Relaxed structures from a DFT study of the gas-phase ligand exchange TaF5 + Si2H6 → TaHF4 + SiH3SiH2F

They can include metastable forms and fragments. Learned potentials proposed many of the starting structures.

The products' complex (5 F, 6 H, 2 Si and 1 Ta atoms, singlet), relaxed in ωB97X-D3(BJ):
14
pbc="F F F"
Ta 1.755 -0.278 1.079
F 2.425 -1.575 2.208
F 0.724 1.236 -0.301
F 1.226 -1.504 -0.257
F 3.101 0.469 0.006
F 1.827 1.101 2.345
Si -1.729 -0.831 -1.173
H -0.93 -1.312 -2.324
H -1.743 -1.814 -0.068
H -3.125 -0.567 -1.623
Si -0.938 1.253 -0.496
H -1.497 1.771 0.77
H -1.1 2.267 -1.565
H 0.003 -0.216 1.398
